Relaxed structures from a DFT study of a neutral Si atom on Ge's site in H-covered Ge(110)

They can include metastable forms and reference structures, such as a clean host or a free molecule. Learned potentials proposed many of the starting structures, and made any amorphous part.

A slab (Ge107H24Si), relaxed in r2SCAN+rVV10 with the first 24 atoms held:
132
Lattice="12.0007 0 0 0 11.3144 0 0 0 32.5" pbc="T T F"
H 0 0.889 6
H 4 0.889 6
H 8.001 0.889 6
H 2 3.354 6
H 6 3.354 6
H 10.001 3.354 6
H 0 6.546 6
H 4 6.546 6
H 8.001 6.546 6
H 2 9.011 6
H 6 9.011 6
H 10.001 9.011 6
Ge 0 0 7.257
Ge 4 0 7.257
Ge 8.001 0 7.257
Ge 2 4.243 7.257
Ge 6 4.243 7.257
Ge 10.001 4.243 7.257
Ge 0 5.657 7.257
Ge 4 5.657 7.257
Ge 8.001 5.657 7.257
Ge 2 9.9 7.257
Ge 6 9.9 7.257
Ge 10.001 9.9 7.257
Ge 0 1.415 9.238
Ge 4 1.415 9.237
Ge 8 1.416 9.237
Ge 2 2.827 9.237
Ge 6 2.827 9.237
Ge 10.001 2.827 9.237
Ge 0 7.073 9.237
Ge 4 7.072 9.237
Ge 8.001 7.072 9.237
Ge 2 8.485 9.237
Ge 6 8.484 9.237
Ge 10.001 8.485 9.237
Ge 0 0 11.231
Ge 4.001 0 11.23
Ge 8.001 0 11.231
Ge 2 4.242 11.23
Ge 6 4.243 11.23
Ge 10.001 4.242 11.231
Ge 0 5.657 11.23
Ge 4 5.657 11.23
Ge 8.001 5.657 11.23
Ge 2 9.9 11.231
Ge 6.001 9.9 11.23
Ge 10 9.9 11.231
Ge 0 1.414 13.229
Ge 4 1.414 13.228
Ge 8.001 1.414 13.229
Ge 2 2.829 13.228
Ge 6.001 2.829 13.228
Ge 10.001 2.829 13.229
Ge 0 7.07 13.229
Ge 4 7.071 13.229
Ge 8.001 7.07 13.229
Ge 2 8.486 13.229
Ge 6 8.486 13.228
Ge 10.001 8.486 13.229
Ge 0 0 15.229
Ge 4 0 15.228
Ge 8.001 0 15.229
Ge 1.999 4.242 15.227
Ge 6.001 4.243 15.227
Ge 10 4.241 15.23
Ge -0.001 5.657 15.229
Ge 4 5.657 15.228
Ge 8.001 5.658 15.229
Ge 2 9.9 15.228
Ge 6 9.899 15.228
Ge 10.001 9.899 15.228
Ge 0 1.412 17.229
Ge 4 1.413 17.227
Ge 7.999 1.412 17.229
Ge 1.999 2.828 17.225
Ge 6 2.828 17.226
Ge 10 2.827 17.229
Ge -0.001 7.072 17.228
Ge 4 7.072 17.227
Ge 8.001 7.072 17.228
Ge 1.999 8.487 17.228
Ge 6 8.487 17.228
Ge 10 8.489 17.23
Ge 0.003 0.002 19.232
Ge 4 0 19.226
Ge 7.997 0.002 19.232
Ge 2 4.241 19.223
Ge 6 4.241 19.223
Ge 10 4.242 19.227
Ge 0 5.658 19.226
Ge 4 5.657 19.224
Ge 8 5.658 19.226
Ge 2.001 9.896 19.229
Ge 5.998 9.896 19.229
Ge 10 9.903 19.23
Ge 0.003 1.419 21.227
Ge 4 1.415 21.22
Ge 7.998 1.419 21.227
Ge 2.004 2.833 21.222
Ge 5.997 2.834 21.222
Ge 10.001 2.83 21.225
Ge -0.001 7.072 21.222
Ge 4 7.057 21.23
Ge 8.001 7.072 21.222
Ge 2.003 8.48 21.224
Ge 5.997 8.48 21.224
Ge 10.001 8.487 21.223
Ge 2.034 4.284 23.182
Ge 5.967 4.285 23.182
Ge 10.001 4.26 23.197
Ge 0.008 5.642 23.194
Si 4 5.647 23.163
Ge 7.994 5.642 23.194
Ge 2.001 9.913 23.195
Ge 5.999 9.913 23.195
Ge 10.001 9.917 23.196
Ge 0.002 11.299 23.197
Ge 4 11.299 23.193
Ge 7.999 11.299 23.196
H 4 0.88 24.448
H 2.046 3.392 24.439
H 5.956 3.393 24.439
H 0.007 6.539 24.447
H 4 6.516 24.38
H 7.994 6.54 24.447
H 0.005 0.877 24.453
H 7.996 0.876 24.453
H 10.002 3.364 24.451
H 2.003 9.02 24.451
H 5.997 9.021 24.451
H 10.001 9.022 24.451

A slab (Ge107H24Si), relaxed in r2SCAN+rVV10 with the first 24 atoms held:
132
Lattice="12.0007 0 0 0 11.3144 0 0 0 32.5" pbc="T T F"
H 0 0.889 6
H 4 0.889 6
H 8.001 0.889 6
H 2 3.354 6
H 6 3.354 6
H 10.001 3.354 6
H 0 6.546 6
H 4 6.546 6
H 8.001 6.546 6
H 2 9.011 6
H 6 9.011 6
H 10.001 9.011 6
Ge 0 0 7.257
Ge 4 0 7.257
Ge 8.001 0 7.257
Ge 2 4.243 7.257
Ge 6 4.243 7.257
Ge 10.001 4.243 7.257
Ge 0 5.657 7.257
Ge 4 5.657 7.257
Ge 8.001 5.657 7.257
Ge 2 9.9 7.257
Ge 6 9.9 7.257
Ge 10.001 9.9 7.257
Ge 0 1.415 9.237
Ge 4 1.415 9.237
Ge 8 1.416 9.237
Ge 2 2.827 9.237
Ge 6 2.828 9.237
Ge 10.001 2.827 9.237
Ge 0 7.073 9.237
Ge 4 7.072 9.238
Ge 8.001 7.072 9.237
Ge 2.001 8.484 9.237
Ge 6 8.484 9.236
Ge 10.001 8.484 9.237
Ge 0 0 11.231
Ge 4.001 0 11.23
Ge 8 0 11.23
Ge 2 4.242 11.23
Ge 6.001 4.243 11.231
Ge 10.001 4.242 11.231
Ge 0 5.657 11.23
Ge 4 5.657 11.232
Ge 8.001 5.657 11.231
Ge 2 9.9 11.23
Ge 6.001 9.899 11.229
Ge 10 9.9 11.23
Ge 0 1.413 13.229
Ge 4 1.413 13.228
Ge 8.001 1.413 13.229
Ge 2 2.828 13.228
Ge 6.001 2.829 13.229
Ge 10.001 2.828 13.229
Ge -0.001 7.071 13.229
Ge 4 7.071 13.231
Ge 8.001 7.071 13.229
Ge 2 8.486 13.228
Ge 6 8.486 13.227
Ge 10.001 8.488 13.23
Ge 0.001 0.001 15.229
Ge 4 0 15.228
Ge 7.999 0.001 15.23
Ge 1.999 4.242 15.227
Ge 6.001 4.242 15.228
Ge 10 4.24 15.23
Ge -0.001 5.656 15.228
Ge 4 5.656 15.23
Ge 8.001 5.657 15.228
Ge 2 9.9 15.226
Ge 6 9.899 15.226
Ge 10.001 9.901 15.23
Ge 0.004 1.413 17.231
Ge 4 1.414 17.227
Ge 7.996 1.413 17.231
Ge 2.003 2.833 17.23
Ge 5.997 2.833 17.23
Ge 10 2.824 17.229
Ge 0 7.07 17.227
Ge 4 7.07 17.23
Ge 8 7.07 17.228
Ge 2 8.486 17.225
Ge 5.999 8.486 17.225
Ge 10 8.486 17.228
Ge 4 0.001 19.224
Ge 2.004 4.246 19.23
Ge 5.996 4.246 19.23
Ge 10 4.237 19.227
Ge 4 5.677 19.245
Ge 8.001 5.654 19.225
Ge 11.999 5.654 19.225
Ge 2.003 9.894 19.226
Ge 5.997 9.894 19.226
Ge 10 9.899 19.226
Ge 0.003 11.312 19.229
Ge 7.997 11.312 19.229
Ge 0.002 1.412 21.225
Ge 4 1.412 21.222
Ge 7.998 1.412 21.224
Ge 2.002 2.828 21.223
Ge 5.999 2.828 21.223
Ge 10.001 2.823 21.224
Ge 0.005 7.07 21.218
Si 4 7.078 21.196
Ge 7.996 7.069 21.218
Ge 2.029 8.461 21.211
Ge 5.971 8.461 21.211
Ge 10.001 8.484 21.219
Ge 4 5.684 23.135
Ge 2.014 4.277 23.181
Ge 5.988 4.278 23.181
Ge 10.001 4.256 23.195
Ge 0 5.642 23.192
Ge 8.001 5.642 23.192
Ge 2.008 9.897 23.183
Ge 5.992 9.897 23.182
Ge 10.001 9.909 23.193
Ge 0.008 11.283 23.188
Ge 4 11.292 23.191
Ge 7.993 11.283 23.188
H 0.023 0.855 24.449
H 4 0.867 24.449
H 7.977 0.855 24.448
H 2.052 3.402 24.448
H 5.949 3.402 24.448
H 0 6.538 24.445
H 8.002 6.538 24.445
H 4 6.58 24.388
H 2.007 9.006 24.44
H 5.992 9.006 24.44
H 10.001 9.013 24.446
H 10.001 3.363 24.451

A slab (Ge107H24Si), relaxed in r2SCAN+rVV10 with the first 24 atoms held:
132
Lattice="12.0007 0 0 0 11.3144 0 0 0 32.5" pbc="T T F"
H 0 0.889 6
H 4 0.889 6
H 8.001 0.889 6
H 2 3.354 6
H 6 3.354 6
H 10.001 3.354 6
H 0 6.546 6
H 4 6.546 6
H 8.001 6.546 6
H 2 9.011 6
H 6 9.011 6
H 10.001 9.011 6
Ge 0 0 7.257
Ge 4 0 7.257
Ge 8.001 0 7.257
Ge 2 4.243 7.257
Ge 6 4.243 7.257
Ge 10.001 4.243 7.257
Ge 0 5.657 7.257
Ge 4 5.657 7.257
Ge 8.001 5.657 7.257
Ge 2 9.9 7.257
Ge 6 9.9 7.257
Ge 10.001 9.9 7.257
Ge 0 1.415 9.237
Ge 4 1.416 9.237
Ge 8 1.416 9.237
Ge 2 2.827 9.237
Ge 6 2.828 9.237
Ge 10.001 2.827 9.237
Ge 0 7.072 9.237
Ge 4 7.072 9.239
Ge 8.001 7.072 9.237
Ge 2.001 8.484 9.237
Ge 6 8.484 9.237
Ge 10.001 8.484 9.237
Ge 0 0 11.23
Ge 4.001 0 11.229
Ge 8 0 11.23
Ge 2 4.243 11.23
Ge 6.001 4.243 11.231
Ge 10.001 4.241 11.232
Ge -0.001 5.657 11.231
Ge 4 5.657 11.234
Ge 8.001 5.657 11.231
Ge 2.001 9.9 11.23
Ge 6 9.9 11.229
Ge 10 9.9 11.23
Ge 0.001 1.411 13.23
Ge 4 1.413 13.228
Ge 7.999 1.411 13.23
Ge 2 2.828 13.227
Ge 6 2.828 13.228
Ge 10.001 2.826 13.23
Ge -0.001 7.072 13.228
Ge 4 7.072 13.233
Ge 8.001 7.072 13.229
Ge 2 8.487 13.228
Ge 6 8.486 13.227
Ge 10.001 8.489 13.23
Ge 0.005 0.001 15.231
Ge 4 0 15.227
Ge 7.995 0 15.232
Ge 2 4.242 15.225
Ge 6 4.243 15.226
Ge 10 4.243 15.226
Ge 0 5.658 15.227
Ge 4 5.657 15.233
Ge 8 5.658 15.227
Ge 2.003 9.895 15.23
Ge 5.997 9.895 15.229
Ge 10 9.904 15.23
Ge 0.003 1.42 17.228
Ge 4 1.415 17.225
Ge 7.996 1.42 17.228
Ge 2.005 2.837 17.229
Ge 5.995 2.837 17.23
Ge 10 2.83 17.225
Ge -0.001 7.072 17.226
Ge 8 7.072 17.226
Ge 2.005 8.479 17.229
Ge 5.994 8.479 17.229
Ge 10 8.488 17.226
Ge 4 7.048 17.253
Ge 0.001 0.003 19.223
Ge 4 0.002 19.223
Ge 7.999 0.003 19.223
Ge 10 4.241 19.224
Ge 2.031 4.266 19.222
Ge 5.969 4.266 19.222
Ge 0.004 5.658 19.223
Si 4 5.657 19.216
Ge 7.995 5.658 19.223
Ge 1.999 9.9 19.221
Ge 6 9.9 19.221
Ge 10 9.902 19.224
Ge 0.006 1.422 21.214
Ge 4 1.416 21.22
Ge 7.995 1.422 21.214
Ge 2.006 2.838 21.213
Ge 5.994 2.838 21.214
Ge 10.001 2.829 21.22
Ge 4 7.048 21.174
Ge 8.002 7.073 21.217
Ge 11.999 7.073 21.217
Ge 2.006 8.476 21.208
Ge 5.995 8.476 21.208
Ge 10.001 8.488 21.219
Ge 2.002 4.262 23.19
Ge 5.999 4.263 23.19
Ge 10.001 4.26 23.192
Ge 0 5.644 23.19
Ge 4 5.647 23.168
Ge 8.001 5.644 23.19
Ge 2.005 9.905 23.182
Ge 5.995 9.905 23.182
Ge 10.001 9.925 23.186
Ge 0.009 11.299 23.182
Ge 4 11.294 23.188
Ge 7.992 11.298 23.181
H 0.019 0.873 24.441
H 4 0.869 24.447
H 7.981 0.872 24.441
H 2.008 3.369 24.445
H 5.994 3.369 24.445
H 10.002 3.365 24.446
H 0 6.539 24.445
H 8.002 6.539 24.445
H 4 6.571 24.401
H 2 9.015 24.44
H 6 9.015 24.44
H 10.001 9.035 24.444

A slab (Ge107H24Si), relaxed in r2SCAN+rVV10 with the first 24 atoms held:
132
Lattice="12.0007 0 0 0 11.3144 0 0 0 32.5" pbc="T T F"
H 0 0.889 6
H 4 0.889 6
H 8.001 0.889 6
H 2 3.354 6
H 6 3.354 6
H 10.001 3.354 6
H 0 6.546 6
H 4 6.546 6
H 8.001 6.546 6
H 2 9.011 6
H 6 9.011 6
H 10.001 9.011 6
Ge 0 0 7.257
Ge 4 0 7.257
Ge 8.001 0 7.257
Ge 2 4.243 7.257
Ge 6 4.243 7.257
Ge 10.001 4.243 7.257
Ge 0 5.657 7.257
Ge 4 5.657 7.257
Ge 8.001 5.657 7.257
Ge 2 9.9 7.257
Ge 6 9.9 7.257
Ge 10.001 9.9 7.257
Ge 0 1.416 9.237
Ge 4 1.416 9.236
Ge 8 1.416 9.237
Ge 2 2.827 9.236
Ge 6 2.827 9.237
Ge 10.001 2.827 9.237
Ge 0 7.073 9.237
Ge 4 7.072 9.24
Ge 8.001 7.072 9.238
Ge 2 8.484 9.237
Ge 6.001 8.484 9.236
Ge 10.001 8.486 9.238
Ge 0.002 0.002 11.231
Ge 4.001 0 11.229
Ge 7.999 0.002 11.231
Ge 2 4.242 11.229
Ge 6 4.243 11.23
Ge 10.001 4.239 11.232
Ge -0.001 5.656 11.23
Ge 4 5.656 11.235
Ge 8.001 5.656 11.23
Ge 2 9.9 11.229
Ge 6 9.9 11.229
Ge 10.001 9.902 11.231
Ge 0.005 1.413 13.232
Ge 4 1.414 13.227
Ge 7.995 1.413 13.232
Ge 2.004 2.833 13.23
Ge 5.997 2.833 13.23
Ge 10.001 2.823 13.229
Ge 0 7.07 13.227
Ge 4 7.071 13.235
Ge 8 7.07 13.227
Ge 2.001 8.486 13.226
Ge 6 8.486 13.226
Ge 10.001 8.485 13.226
Ge 2.005 4.249 15.229
Ge 5.995 4.249 15.23
Ge 10 4.241 15.225
Ge -0.001 5.656 15.225
Ge 8.001 5.656 15.226
Ge 2.005 9.891 15.23
Ge 5.995 9.891 15.23
Ge 10 9.898 15.225
Ge 0.004 11.308 15.228
Ge 4 11.313 15.224
Ge 7.996 11.308 15.228
Ge 4 5.679 15.255
Ge 0 1.412 17.222
Ge 4 1.413 17.223
Ge 8 1.412 17.222
Ge 1.999 2.828 17.222
Ge 6 2.828 17.222
Ge 10 2.826 17.222
Ge 0.005 7.07 17.223
Si 4 7.069 17.221
Ge 7.994 7.071 17.223
Ge 2.031 8.461 17.222
Ge 5.968 8.461 17.223
Ge 10 8.485 17.223
Ge 2.005 4.249 19.214
Ge 5.995 4.249 19.214
Ge 10 4.24 19.22
Ge -0.001 5.657 19.22
Ge 4 5.68 19.185
Ge 8.001 5.657 19.22
Ge 2.005 9.89 19.215
Ge 5.995 9.89 19.215
Ge 10 9.897 19.221
Ge 0.004 11.308 19.215
Ge 4 11.313 19.221
Ge 7.996 11.308 19.215
Ge 0.006 1.413 21.208
Ge 4 1.414 21.215
Ge 7.994 1.413 21.208
Ge 2.004 2.832 21.21
Ge 5.996 2.832 21.21
Ge 10 2.821 21.21
Ge 0 7.07 21.216
Ge 4 7.071 21.199
Ge 8 7.071 21.216
Ge 2 8.484 21.216
Ge 6 8.485 21.216
Ge 10.001 8.485 21.218
Ge 10.001 4.25 23.184
Ge 2.002 4.257 23.185
Ge 6 4.258 23.185
Ge -0.001 5.637 23.187
Ge 4.001 5.642 23.172
Ge 8.003 5.637 23.187
Ge 2 9.915 23.188
Ge 6 9.915 23.188
Ge 10.001 9.921 23.186
Ge 0.003 11.303 23.184
Ge 4 11.299 23.188
Ge 7.997 11.302 23.184
H 0.003 0.885 24.438
H 4 0.879 24.443
H 7.997 0.884 24.437
H 2.008 3.362 24.439
H 5.994 3.363 24.439
H 10.002 3.356 24.439
H 4.001 6.549 24.418
H 8.006 6.529 24.443
H 11.997 6.529 24.444
H 1.999 9.021 24.443
H 6.001 9.022 24.443
H 10 9.031 24.444

A slab (Ge107H24Si), relaxed in r2SCAN+rVV10 with the first 24 atoms held:
132
Lattice="12.0007 0 0 0 11.3144 0 0 0 32.5" pbc="T T F"
H 0 0.889 6
H 4 0.889 6
H 8.001 0.889 6
H 2 3.354 6
H 6 3.354 6
H 10.001 3.354 6
H 0 6.546 6
H 4 6.546 6
H 8.001 6.546 6
H 2 9.011 6
H 6 9.011 6
H 10.001 9.011 6
Ge 0 0 7.257
Ge 4 0 7.257
Ge 8.001 0 7.257
Ge 2 4.243 7.257
Ge 6 4.243 7.257
Ge 10.001 4.243 7.257
Ge 0 5.657 7.257
Ge 4 5.657 7.257
Ge 8.001 5.657 7.257
Ge 2 9.9 7.257
Ge 6 9.9 7.257
Ge 10.001 9.9 7.257
Ge 0.004 1.414 9.239
Ge 4 1.416 9.236
Ge 7.996 1.415 9.239
Ge 2.003 2.831 9.239
Ge 5.997 2.831 9.239
Ge 10.001 2.823 9.236
Ge 0.001 7.073 9.236
Ge 4 7.072 9.241
Ge 8 7.072 9.236
Ge 2.001 8.484 9.235
Ge 6 8.483 9.235
Ge 10.001 8.483 9.235
Ge 2.005 4.249 11.232
Ge 5.995 4.249 11.232
Ge 10.001 4.24 11.227
Ge -0.001 5.655 11.227
Ge 8.001 5.655 11.228
Ge 2.006 9.892 11.232
Ge 5.995 9.892 11.232
Ge 10.001 9.899 11.227
Ge 0.004 11.308 11.23
Ge 4 11.313 11.227
Ge 7.997 11.308 11.23
Ge 4 5.679 11.256
Ge 0.001 1.412 13.224
Ge 4 1.413 13.224
Ge 8 1.412 13.223
Ge 2 2.828 13.223
Ge 6.001 2.828 13.224
Ge 10.001 2.826 13.224
Ge 0.005 7.07 13.223
Si 4 7.07 13.221
Ge 7.995 7.07 13.224
Ge 2.031 8.461 13.223
Ge 5.969 8.461 13.223
Ge 10.001 8.485 13.223
Ge 2.005 4.249 15.215
Ge 5.995 4.25 15.216
Ge 10 4.241 15.221
Ge -0.001 5.656 15.221
Ge 4 5.68 15.187
Ge 8.001 5.656 15.221
Ge 2.006 9.891 15.216
Ge 5.995 9.891 15.216
Ge 10 9.898 15.222
Ge 0.004 11.307 15.217
Ge 4 11.313 15.222
Ge 7.996 11.307 15.217
Ge 0.005 1.412 17.214
Ge 4 1.414 17.22
Ge 7.995 1.412 17.214
Ge 2.003 2.833 17.215
Ge 5.997 2.833 17.215
Ge 10 2.823 17.216
Ge 0 7.07 17.219
Ge 4 7.07 17.208
Ge 8 7.07 17.22
Ge 2.001 8.485 17.22
Ge 5.999 8.486 17.22
Ge 10 8.485 17.22
Ge 0.001 0.003 19.216
Ge 4 0.001 19.219
Ge 7.998 0.003 19.216
Ge 2 4.241 19.217
Ge 6 4.241 19.217
Ge 10 4.238 19.216
Ge -0.001 5.656 19.217
Ge 4 5.656 19.208
Ge 8.001 5.656 19.217
Ge 2 9.899 19.218
Ge 6 9.899 19.218
Ge 10 9.902 19.216
Ge 0 1.414 21.213
Ge 4 1.414 21.215
Ge 8 1.414 21.213
Ge 2 2.828 21.213
Ge 6 2.828 21.214
Ge 10 2.827 21.213
Ge -0.001 7.071 21.212
Ge 4 7.071 21.204
Ge 8.001 7.071 21.212
Ge 2 8.484 21.212
Ge 6.001 8.484 21.212
Ge 10.001 8.487 21.212
Ge 2.001 4.259 23.185
Ge 6.001 4.26 23.185
Ge 10.001 4.258 23.186
Ge 0 5.642 23.185
Ge 4.001 5.643 23.179
Ge 8.002 5.642 23.185
Ge 2 9.912 23.186
Ge 6 9.913 23.185
Ge 10.001 9.915 23.186
Ge 0.001 11.298 23.186
Ge 4 11.297 23.186
Ge 8 11.297 23.185
H 0.001 0.879 24.44
H 4 0.876 24.442
H 7.999 0.878 24.439
H 2.004 3.365 24.44
H 5.999 3.366 24.44
H 10.002 3.363 24.44
H 0 6.537 24.44
H 4.001 6.544 24.429
H 8.002 6.537 24.44
H 1.999 9.017 24.44
H 6.001 9.018 24.44
H 10 9.019 24.44
